Relaxed structures from a DFT study of interstitial C next to interstitial H in SiC (P63mc)

They can include metastable forms and reference structures, such as a clean host or a free molecule. Learned potentials proposed many of the starting structures, and made any amorphous part.

A periodic cell (C201HSi200, charge -1), relaxed in HSE06:
402
Lattice="15.3642 0 0 -7.6821 13.3058 0 0 0 20.1129" pbc="T T T"
Si -0.001 0.001 0
Si 9.217 0 -0.001
Si 12.289 0 0.003
Si -1.538 2.662 0.002
Si 1.535 2.662 -0.001
Si 10.753 2.66 0
Si -0.001 5.322 0
Si 3.072 5.322 -0.001
Si 12.29 5.321 0
Si -1.537 7.982 -0.001
Si 1.535 7.983 0.002
Si 4.608 7.982 0.002
Si 7.682 7.982 -0.002
Si -0.001 10.644 -0.002
Si 3.071 10.645 0.003
Si 6.145 10.644 0.001
C 3.064 0.002 1.874
C 6.139 -0.001 1.878
C 9.214 0.001 1.883
C 12.286 0.001 1.888
C 15.359 0.001 1.883
C 1.532 2.662 1.884
C 4.604 2.663 1.879
C 7.68 2.662 1.881
C 10.751 2.661 1.886
C 13.824 2.662 1.887
C -0.003 5.323 1.886
C 3.069 5.323 1.885
C 6.141 5.324 1.88
C 9.218 5.323 1.881
C 12.288 5.321 1.886
C -1.539 7.983 1.885
C 1.533 7.984 1.887
C 4.606 7.985 1.886
C 7.679 7.983 1.882
C 10.753 7.982 1.881
C -3.077 10.639 1.874
C -0.003 10.644 1.883
C 3.069 10.647 1.889
C 6.142 10.645 1.885
C 9.215 10.644 1.881
Si -0.004 1.775 2.516
Si 3.069 1.775 2.512
Si 6.14 1.777 2.506
Si 9.214 1.774 2.517
Si 12.287 1.775 2.519
Si -1.54 4.435 2.518
Si 1.533 4.436 2.516
Si 4.606 4.436 2.514
Si 7.678 4.439 2.508
Si 10.751 4.433 2.518
Si -3.076 7.096 2.515
Si -0.003 7.097 2.517
Si 3.07 7.097 2.517
Si 6.142 7.098 2.513
Si 9.216 7.097 2.511
Si -4.613 9.756 2.509
Si -1.54 9.758 2.514
Si 1.532 9.759 2.518
Si 4.605 9.76 2.517
Si 7.679 9.757 2.512
Si -6.152 12.418 2.509
Si -3.087 12.413 2.494
Si -0.004 12.418 2.511
Si 3.065 12.421 2.521
Si 6.141 12.419 2.514
C -0.005 1.775 4.406
C 3.068 1.774 4.403
C 6.137 1.776 4.391
C 9.211 1.775 4.407
C 12.286 1.775 4.41
C -1.54 4.436 4.409
C 1.533 4.437 4.407
C 4.605 4.437 4.405
C 7.676 4.447 4.391
C 10.75 4.433 4.409
C -3.077 7.096 4.406
C -0.004 7.098 4.408
C 3.069 7.099 4.407
C 6.14 7.102 4.402
C 9.214 7.1 4.398
C -4.617 9.755 4.399
C -1.542 9.759 4.405
C 1.531 9.761 4.41
C 4.603 9.762 4.407
C 7.676 9.759 4.401
C -6.158 12.417 4.396
C -3.103 12.407 4.369
C -0.012 12.418 4.397
C 3.061 12.424 4.414
C 6.14 12.418 4.401
Si 9.2 0.003 5.047
Si 12.287 -0.001 5.029
Si 1.533 2.661 5.029
Si 4.607 2.662 5.03
Si 7.675 2.675 5.015
Si 10.746 2.657 5.042
Si 13.822 2.661 5.033
Si -0.004 5.324 5.031
Si 3.07 5.324 5.03
Si 6.141 5.328 5.028
Si 9.212 5.328 5.024
Si 12.286 5.321 5.032
Si -1.541 7.985 5.03
Si 1.533 7.987 5.032
Si 4.606 7.988 5.029
Si 7.678 7.986 5.025
Si 10.749 7.984 5.025
Si -3.084 10.644 5.02
Si -0.006 10.65 5.033
Si 6.142 10.646 5.027
Si 9.212 10.644 5.023
Si 3.067 10.651 5.036
Si -4.623 13.302 5.017
Si -1.575 13.293 4.978
Si 7.675 13.304 5.024
C -1.621 13.274 6.822
C 9.171 0.01 6.94
C 1.532 2.663 6.914
C 4.605 2.664 6.916
C 7.673 2.691 6.88
C 10.749 2.655 6.93
C 13.825 2.662 6.919
C -0.003 5.326 6.915
C 3.069 5.328 6.914
C 6.138 5.335 6.909
C 9.213 5.337 6.9
C 12.287 5.323 6.916
C -1.54 7.986 6.915
C 1.533 7.989 6.917
C 4.605 7.992 6.912
C 7.679 7.99 6.909
C 10.751 7.986 6.909
C -3.087 10.639 6.905
C -0.006 10.649 6.922
C 6.145 10.645 6.912
C 9.212 10.644 6.908
C 3.068 10.654 6.921
C -4.635 13.301 6.898
C 4.613 13.3 6.907
C 7.676 13.303 6.907
Si 1.525 0.886 7.54
Si 4.578 0.881 7.534
Si 7.53 0.904 7.454
Si 13.831 0.885 7.546
Si -0.003 3.551 7.545
Si 3.071 3.552 7.546
Si 9.21 3.569 7.548
Si -1.54 6.212 7.545
Si 1.534 6.214 7.545
Si 4.606 6.219 7.544
Si 7.677 6.217 7.542
Si 10.75 6.215 7.543
Si -3.08 8.872 7.54
Si -0.004 8.877 7.547
Si 3.071 8.878 7.546
Si 6.145 8.874 7.543
Si 9.216 8.872 7.541
Si -4.619 11.532 7.538
Si -1.555 11.535 7.531
Si 4.613 11.533 7.547
Si 7.681 11.532 7.542
Si 10.765 0.87 7.567
Si 12.285 3.548 7.555
Si 6.143 3.561 7.559
Si 1.528 11.547 7.56
H 9.088 1.563 8.712
C 7.13 1.05 9.211
C 1.524 0.892 9.431
C 4.499 0.884 9.424
C 13.9 0.891 9.436
C 0.003 3.557 9.436
C 3.069 3.559 9.434
C 6.122 3.636 9.441
C 12.299 3.557 9.442
C 9.235 3.657 9.424
C -1.532 6.217 9.435
C 1.535 6.217 9.435
C 4.596 6.237 9.434
C 7.679 6.238 9.433
C 10.771 6.239 9.434
C -3.073 8.871 9.432
C 0.003 8.88 9.437
C 3.082 8.864 9.437
C 6.151 8.873 9.436
C 9.222 8.874 9.434
C -4.616 11.528 9.432
C -1.554 11.515 9.428
C 4.638 11.521 9.443
C 7.692 11.53 9.436
C 10.98 0.871 9.453
C 1.575 11.499 9.453
C 8.547 1.15 9.56
Si 4.62 2.667 10.039
Si -1.676 13.289 10.046
Si 0.027 -0.001 10.06
Si -1.53 2.665 10.055
Si 1.539 2.666 10.052
Si 7.677 2.706 10.059
Si 10.744 2.66 10.054
Si -3.07 5.329 10.053
Si 0.002 5.328 10.054
Si 3.073 5.33 10.052
Si 6.134 5.365 10.055
Si 9.229 5.372 10.05
Si -4.602 7.993 10.055
Si -1.534 7.99 10.053
Si 1.538 7.989 10.056
Si 4.613 7.989 10.058
Si 7.686 7.992 10.056
Si -6.141 10.641 10.056
Si -3.078 10.636 10.052
Si 3.104 10.618 10.065
Si 6.163 10.637 10.061
Si 0.003 10.661 10.058
Si -4.654 13.304 10.055
Si 4.734 13.293 10.076
Si 1.865 13.195 10.179
C -1.531 2.659 11.944
C 1.539 2.661 11.941
C 4.61 2.66 11.933
C 7.67 2.663 11.949
C 10.757 2.657 11.941
C -3.071 5.322 11.942
C 0.002 5.323 11.942
C 3.076 5.324 11.941
C 6.148 5.334 11.945
C 9.22 5.332 11.944
C -4.605 7.985 11.945
C -1.533 7.983 11.942
C 1.542 7.983 11.944
C 4.618 7.982 11.947
C 7.688 7.986 11.946
C -6.139 10.643 11.946
C -3.071 10.641 11.943
C 0.007 10.639 11.943
C -7.666 13.301 11.95
C -4.609 13.301 11.946
C -1.533 13.296 11.936
C 3.096 10.631 11.956
C 6.161 10.64 11.951
C 1.602 13.254 12.02
C 4.647 13.29 11.967
Si 9.218 1.762 12.54
Si 0.006 1.772 12.57
Si 3.078 1.773 12.563
Si 6.147 1.772 12.554
Si 12.296 1.768 12.569
Si -1.535 4.434 12.568
Si 1.54 4.435 12.567
Si 4.616 4.433 12.562
Si 7.681 4.434 12.564
Si 10.753 4.432 12.564
Si -3.07 7.095 12.568
Si 0.004 7.097 12.569
Si 3.079 7.095 12.57
Si 6.153 7.097 12.574
Si 9.223 7.097 12.573
Si 4.626 9.748 12.58
Si -4.604 9.756 12.572
Si -1.532 9.757 12.568
Si 1.547 9.756 12.572
Si 7.693 9.754 12.576
Si -6.135 12.415 12.578
Si -3.068 12.415 12.572
Si 0.014 12.41 12.562
Si 3.123 12.391 12.625
Si 6.172 12.411 12.589
C 0.004 1.772 14.465
C 3.076 1.772 14.46
C 6.146 1.769 14.456
C 9.222 1.769 14.452
C 12.296 1.769 14.466
C -1.533 4.433 14.462
C 1.54 4.434 14.461
C 4.613 4.433 14.459
C 7.686 4.435 14.461
C 10.758 4.433 14.46
C -3.069 7.095 14.463
C 0.004 7.096 14.463
C 3.078 7.095 14.464
C 6.151 7.096 14.468
C 9.223 7.096 14.466
C -4.604 9.756 14.466
C -1.532 9.756 14.462
C 1.544 9.757 14.467
C 4.62 9.752 14.473
C 7.69 9.755 14.469
C -6.139 12.415 14.47
C -3.07 12.415 14.465
C 0.005 12.417 14.461
C 3.099 12.405 14.501
C 6.161 12.413 14.479
Si 3.079 -0.001 15.083
Si 6.151 -0.001 15.079
Si -1.534 2.659 15.083
Si 1.541 2.66 15.081
Si 4.614 2.658 15.077
Si 7.686 2.656 15.072
Si 10.754 2.656 15.077
Si -3.071 5.319 15.08
Si 0.003 5.321 15.081
Si 3.077 5.32 15.08
Si 6.15 5.319 15.08
Si 9.221 5.319 15.08
Si -4.606 7.982 15.084
Si -1.533 7.982 15.082
Si 1.541 7.982 15.084
Si 4.615 7.979 15.088
Si 7.687 7.981 15.087
Si -6.14 10.642 15.087
Si -3.068 10.643 15.083
Si 0.005 10.645 15.082
Si 3.084 10.635 15.099
Si 6.155 10.64 15.093
Si -7.672 13.304 15.09
Si 1.545 13.304 15.079
Si 4.626 13.304 15.099
C 0.004 0 16.976
C 3.076 0 16.97
C 12.299 0 16.982
C -1.534 2.66 16.971
C 1.538 2.661 16.969
C 4.611 2.66 16.967
C 7.684 2.659 16.965
C 10.757 2.659 16.967
C -3.071 5.32 16.969
C 0.002 5.321 16.969
C 3.075 5.321 16.969
C 6.147 5.32 16.969
C 9.221 5.32 16.969
C -4.607 7.981 16.97
C -1.534 7.982 16.969
C 1.539 7.982 16.971
C 4.611 7.981 16.974
C 7.684 7.982 16.973
C -6.143 10.643 16.973
C -3.07 10.643 16.97
C 0.003 10.643 16.97
C 3.077 10.638 16.982
C 6.149 10.642 16.978
C -1.534 13.304 16.968
C 1.54 13.303 16.969
Si 1.539 0.888 17.598
Si 4.613 0.887 17.595
Si 7.685 0.886 17.595
Si 10.757 0.886 17.599
Si 13.832 0.888 17.605
Si 0.002 3.548 17.598
Si 3.075 3.547 17.596
Si 6.148 3.546 17.594
Si 9.22 3.545 17.595
Si 12.292 3.546 17.597
Si -1.535 6.207 17.597
Si 1.538 6.208 17.598
Si 4.611 6.206 17.599
Si 7.684 6.206 17.597
Si 10.756 6.207 17.597
Si -3.071 8.868 17.597
Si 0.002 8.869 17.598
Si 3.075 8.866 17.605
Si 6.148 8.867 17.602
Si 9.221 8.868 17.599
Si -4.606 11.531 17.597
Si -1.534 11.531 17.596
Si 1.539 11.53 17.6
Si 4.612 11.53 17.605
Si 7.685 11.531 17.602
C 1.535 0.889 19.488
C 4.608 0.887 19.486
C 7.682 0.886 19.487
C 10.754 0.887 19.491
C 13.827 0.888 19.495
C -0.001 3.548 19.491
C 3.071 3.548 19.488
C 6.145 3.547 19.487
C 9.218 3.547 19.488
C 12.29 3.547 19.49
C -1.537 6.208 19.49
C 1.535 6.209 19.491
C 4.608 6.209 19.49
C 7.682 6.208 19.489
C 10.755 6.208 19.489
C -3.073 8.867 19.487
C 0 8.869 19.49
C 3.072 8.869 19.496
C 6.145 8.869 19.493
C 9.219 8.869 19.49
C -4.61 11.531 19.488
C -1.537 11.53 19.487
C 1.536 11.531 19.492
C 4.609 11.531 19.496
C 7.682 11.532 19.492
Si 3.07 0.001 20.106
Si 6.145 0 20.107
Si 4.608 2.661 20.108
Si 7.682 2.66 20.109
Si 6.144 5.321 20.11
Si 9.219 5.321 20.11
Si -4.609 7.981 20.11
Si -6.146 10.644 20.11
Si -3.073 10.641 20.106

A periodic cell (C201HSi200, charge +1), relaxed in DD-r2SCAN (15.1% exact exchange):
402
Lattice="15.3472 0 0 -7.6736 13.2911 0 0 0 20.0951" pbc="T T T"
Si 12.277 0.001 -0.001
Si -1.535 2.659 0.001
Si 10.743 2.659 -0.001
Si -3.069 5.316 0.001
Si -0.001 5.316 0
Si 3.067 5.316 -0.001
Si 6.137 5.316 -0.001
Si 9.208 5.316 -0.001
Si 1.533 7.973 -0.001
Si 4.603 7.974 0.002
Si 7.672 7.974 0
Si 3.068 10.631 -0.001
Si 6.137 10.632 0
C 3.055 0 1.865
C 12.273 0 1.883
C 15.34 -0.001 1.88
C 1.529 2.657 1.881
C 4.596 2.658 1.875
C 7.67 2.657 1.878
C 10.74 2.657 1.883
C 13.808 2.657 1.885
C -0.003 5.315 1.884
C 3.065 5.315 1.884
C 6.134 5.315 1.883
C 9.205 5.313 1.883
C 12.275 5.314 1.885
C -1.539 7.971 1.881
C 1.531 7.972 1.884
C 4.6 7.973 1.886
C 7.669 7.972 1.883
C 10.738 7.969 1.88
C -3.077 10.621 1.865
C -0.005 10.627 1.875
C 3.065 10.63 1.883
C 6.134 10.631 1.883
C 9.202 10.629 1.877
C -1.545 13.285 1.871
C 1.531 13.289 1.878
Si -0.005 1.771 2.509
Si 3.063 1.769 2.502
Si 6.13 1.771 2.49
Si 9.205 1.771 2.502
Si 12.274 1.771 2.512
Si -1.538 4.429 2.512
Si 1.531 4.429 2.51
Si 4.599 4.428 2.508
Si 7.669 4.43 2.504
Si 10.74 4.428 2.512
Si -3.074 7.086 2.509
Si -0.004 7.087 2.51
Si 3.065 7.087 2.512
Si 6.134 7.086 2.512
Si 9.203 7.086 2.508
Si -4.613 9.74 2.501
Si -1.541 9.743 2.502
Si 1.53 9.744 2.508
Si 4.599 9.745 2.512
Si 7.667 9.744 2.508
Si -6.149 12.401 2.501
Si -3.093 12.392 2.473
Si -0.005 12.398 2.49
Si 3.066 12.402 2.504
Si 6.134 12.403 2.508
C -3.116 12.378 4.342
C -0.006 1.769 4.401
C 3.062 1.767 4.396
C 6.125 1.765 4.377
C 9.202 1.769 4.395
C 12.271 1.77 4.405
C -1.539 4.428 4.404
C 1.531 4.428 4.402
C 4.599 4.427 4.401
C 7.667 4.43 4.396
C 10.738 4.426 4.405
C -3.075 7.085 4.401
C -0.005 7.087 4.402
C 3.065 7.086 4.403
C 6.132 7.084 4.404
C 9.2 7.083 4.398
C -4.62 9.735 4.39
C -1.544 9.744 4.396
C 1.529 9.745 4.401
C 4.597 9.744 4.404
C 7.663 9.741 4.399
C -6.157 12.398 4.39
C -0.013 12.397 4.377
C 3.065 12.4 4.396
C 6.13 12.401 4.398
Si -1.593 13.258 4.92
Si 1.529 2.656 5.018
Si 4.597 2.654 5.012
Si 7.662 2.659 4.991
Si 10.737 2.655 5.025
Si 13.809 2.657 5.022
Si -0.003 5.315 5.021
Si 3.065 5.314 5.021
Si 6.132 5.313 5.022
Si 9.203 5.315 5.017
Si 12.274 5.314 5.022
Si -1.54 7.972 5.018
Si 1.53 7.972 5.021
Si 4.599 7.972 5.022
Si 7.667 7.971 5.02
Si 10.734 7.968 5.016
Si -3.091 10.62 4.998
Si -0.008 10.629 5.012
Si 3.063 10.63 5.022
Si 6.132 10.63 5.02
Si 9.197 10.626 5.013
Si -4.626 13.28 4.998
Si 1.529 13.281 4.991
Si 4.6 13.287 5.017
Si 7.663 13.287 5.016
C -1.647 13.227 6.757
C 7.654 2.643 6.887
C 1.532 2.656 6.905
C 4.6 2.652 6.906
C 10.736 2.654 6.922
C 13.81 2.657 6.909
C 0 5.317 6.907
C 3.068 5.314 6.907
C 6.137 5.309 6.913
C 9.201 5.316 6.902
C 12.275 5.316 6.909
C -1.539 7.974 6.905
C 1.532 7.975 6.907
C 4.601 7.973 6.909
C 7.668 7.972 6.906
C 10.733 7.968 6.901
C -3.097 10.613 6.886
C -0.008 10.633 6.906
C 3.062 10.635 6.913
C 6.133 10.63 6.906
C 9.195 10.626 6.9
C -4.635 13.278 6.886
C 1.511 13.283 6.887
C 4.6 13.285 6.902
C 7.662 13.286 6.901
Si 7.542 0.81 7.263
Si 1.519 0.882 7.526
Si 4.564 0.868 7.491
Si 10.751 0.877 7.534
Si 13.813 0.885 7.534
Si 0.001 3.546 7.534
Si 3.066 3.543 7.533
Si 6.138 3.536 7.535
Si 12.282 3.547 7.539
Si 9.204 3.556 7.534
Si -1.533 6.203 7.534
Si 1.535 6.203 7.535
Si 4.602 6.201 7.535
Si 7.671 6.204 7.536
Si 10.742 6.204 7.534
Si -3.081 8.85 7.526
Si -0.003 8.859 7.533
Si 3.067 8.86 7.535
Si 6.136 8.859 7.535
Si 9.202 8.857 7.532
Si -4.622 11.509 7.522
Si -1.571 11.493 7.491
Si 1.527 11.522 7.535
Si 4.604 11.516 7.536
Si 7.667 11.516 7.532
H 8.955 1.626 8.683
C 7.257 0.646 9.075
C 1.529 0.89 9.419
C 4.546 0.884 9.4
C 10.877 0.89 9.442
C 13.854 0.893 9.426
C 3.085 3.546 9.425
C 6.172 3.538 9.443
C 0.016 3.552 9.425
C 12.309 3.563 9.429
C 9.278 3.658 9.442
C -1.52 6.213 9.425
C 1.543 6.208 9.426
C 4.609 6.205 9.427
C 7.68 6.216 9.431
C 10.77 6.236 9.426
C -3.07 8.855 9.419
C 0.009 8.873 9.425
C 3.074 8.865 9.427
C 6.142 8.863 9.427
C 9.21 8.863 9.425
C -4.612 11.515 9.418
C -1.566 11.47 9.4
C 4.619 11.519 9.431
C 7.676 11.52 9.425
C 1.545 11.551 9.443
C 8.349 1.276 9.511
Si 0.016 0 10.049
Si 1.545 2.661 10.045
Si 4.611 2.655 10.05
Si 0.011 5.323 10.048
Si 3.075 5.319 10.049
Si -4.597 7.989 10.049
Si -1.527 7.982 10.045
Si 1.54 7.978 10.049
Si -3.094 10.604 10.042
Si 0 10.641 10.05
Si 9.204 10.631 10.047
Si -4.642 13.285 10.042
Si -1.51 2.666 10.05
Si 10.797 2.69 10.066
Si -3.051 5.335 10.05
Si 6.143 5.337 10.056
Si 9.245 5.395 10.063
Si 4.61 7.978 10.05
Si 7.675 7.986 10.051
Si 3.089 10.627 10.056
Si 6.149 10.629 10.051
Si -1.722 13.183 10.071
Si 4.69 13.284 10.063
Si 7.762 2.904 10.193
Si 1.792 13.245 10.193
C 0.012 0.002 11.934
C 3.075 0.002 11.927
C 6.15 0.006 11.923
C -1.523 2.663 11.933
C 1.544 2.661 11.929
C 4.612 2.66 11.929
C 10.758 2.667 11.943
C -3.06 5.325 11.933
C 0.008 5.321 11.931
C 3.076 5.32 11.932
C 6.147 5.326 11.94
C 9.219 5.34 11.948
C -4.597 7.985 11.934
C -1.528 7.981 11.929
C 1.541 7.98 11.932
C 4.61 7.978 11.933
C 7.679 7.982 11.936
C -6.134 10.636 11.932
C -3.066 10.637 11.927
C 0.005 10.639 11.929
C 3.082 10.635 11.94
C 6.147 10.635 11.936
C 4.629 13.289 11.948
C 7.688 2.699 12.007
C 1.577 13.284 12.007
Si 0.011 1.775 12.563
Si 3.073 1.775 12.561
Si 6.14 1.785 12.567
Si 9.235 1.788 12.595
Si 12.297 1.775 12.572
Si -1.525 4.436 12.563
Si 1.541 4.434 12.561
Si 4.609 4.437 12.564
Si 10.755 4.446 12.572
Si 7.683 4.476 12.611
Si -3.062 7.097 12.563
Si 0.006 7.093 12.561
Si 3.075 7.092 12.563
Si 6.143 7.1 12.568
Si 9.217 7.108 12.574
Si -1.531 9.749 12.561
Si 1.543 9.748 12.564
Si 4.616 9.746 12.568
Si -4.601 9.752 12.565
Si 7.68 9.751 12.566
Si -6.133 12.406 12.565
Si -3.073 12.403 12.571
Si 0.011 12.4 12.567
Si 3.114 12.39 12.611
Si 6.16 12.404 12.574
C 3.076 1.775 14.448
C 1.54 4.433 14.449
C 0.005 7.092 14.449
C -1.529 9.751 14.448
C 0.007 1.775 14.451
C 6.146 1.775 14.451
C 9.22 1.779 14.469
C 12.286 1.775 14.458
C -1.529 4.434 14.451
C 4.611 4.434 14.452
C 7.681 4.448 14.48
C 10.749 4.437 14.458
C -3.064 7.094 14.451
C 3.074 7.092 14.451
C 6.143 7.094 14.455
C 9.214 7.098 14.459
C 4.611 9.748 14.455
C -4.599 9.752 14.452
C 1.541 9.751 14.452
C 7.679 9.75 14.454
C -6.132 12.408 14.452
C -3.063 12.409 14.451
C 0.006 12.41 14.451
C 3.088 12.403 14.48
C 6.15 12.406 14.459
Si 0.008 0.003 15.076
Si 3.073 0.004 15.073
Si 6.144 0.004 15.076
Si 9.218 0.002 15.082
Si 12.293 0.003 15.088
Si -1.526 2.663 15.076
Si 1.54 2.662 15.072
Si 4.608 2.662 15.073
Si 7.68 2.666 15.082
Si 10.755 2.665 15.084
Si -3.062 5.322 15.076
Si 0.005 5.32 15.073
Si 3.073 5.32 15.073
Si 6.139 5.326 15.085
Si 9.219 5.329 15.088
Si -4.598 7.981 15.076
Si -1.529 7.978 15.072
Si 1.539 7.977 15.073
Si 4.608 7.977 15.077
Si 7.678 7.98 15.079
Si -6.134 10.636 15.075
Si -3.064 10.635 15.073
Si 0.005 10.635 15.073
Si 3.078 10.629 15.085
Si 6.146 10.634 15.079
C 0.003 0.002 16.957
C 3.072 0.002 16.953
C 6.142 0.002 16.954
C 9.212 0.001 16.96
C 12.284 0.003 16.964
C -1.531 2.661 16.957
C 1.537 2.661 16.953
C 4.607 2.661 16.954
C 7.676 2.661 16.96
C 10.748 2.662 16.962
C -3.065 5.319 16.957
C 0.003 5.319 16.955
C 3.072 5.319 16.955
C 6.139 5.32 16.963
C 9.213 5.321 16.964
C -4.601 7.977 16.957
C -1.531 7.976 16.953
C 1.537 7.976 16.955
C 4.606 7.976 16.959
C 7.675 7.977 16.959
C -6.137 10.634 16.956
C -3.067 10.634 16.953
C 0.003 10.634 16.954
C 3.072 10.631 16.963
C 6.141 10.634 16.959
Si 1.536 0.889 17.582
Si 4.605 0.888 17.581
Si 7.676 0.888 17.585
Si 10.747 0.888 17.588
Si 13.817 0.889 17.589
Si 0.003 3.547 17.585
Si 3.07 3.547 17.583
Si 6.139 3.547 17.586
Si 9.212 3.547 17.588
Si 12.283 3.548 17.588
Si -1.531 6.204 17.585
Si 1.536 6.204 17.585
Si 4.604 6.205 17.589
Si 7.675 6.205 17.589
Si 10.748 6.205 17.589
Si -3.067 8.861 17.582
Si 0.002 8.861 17.583
Si 3.071 8.86 17.589
Si 6.14 8.862 17.588
Si 9.21 8.862 17.585
Si -4.603 11.52 17.581
Si -1.533 11.519 17.581
Si 1.537 11.519 17.586
Si 4.607 11.52 17.589
Si 7.675 11.52 17.585
C 1.531 0.888 19.468
C 4.601 0.887 19.468
C 7.672 0.886 19.471
C 10.743 0.887 19.475
C 13.811 0.888 19.475
C -0.001 3.545 19.474
C 3.067 3.545 19.471
C 6.137 3.545 19.473
C 9.208 3.544 19.475
C 12.278 3.545 19.476
C -1.535 6.202 19.474
C 1.534 6.202 19.474
C 4.602 6.203 19.476
C 7.673 6.202 19.477
C 10.744 6.201 19.475
C -3.07 8.857 19.468
C -0.001 8.859 19.471
C 3.068 8.859 19.476
C 6.137 8.86 19.476
C 9.207 8.859 19.473
C -4.606 11.518 19.468
C -1.536 11.517 19.468
C 1.534 11.518 19.473
C 4.603 11.519 19.477
C 7.671 11.519 19.473
Si 3.063 0.001 20.082
Si 9.207 0 20.09
Si 15.345 0.001 20.092
Si 1.532 2.659 20.092
Si 4.6 2.659 20.088
Si 7.672 2.658 20.09
Si -1.536 7.973 20.092
Si 10.742 7.973 20.092
Si -3.072 10.627 20.082
Si -0.002 10.63 20.088
Si 9.206 10.632 20.09
Si -1.538 13.289 20.084
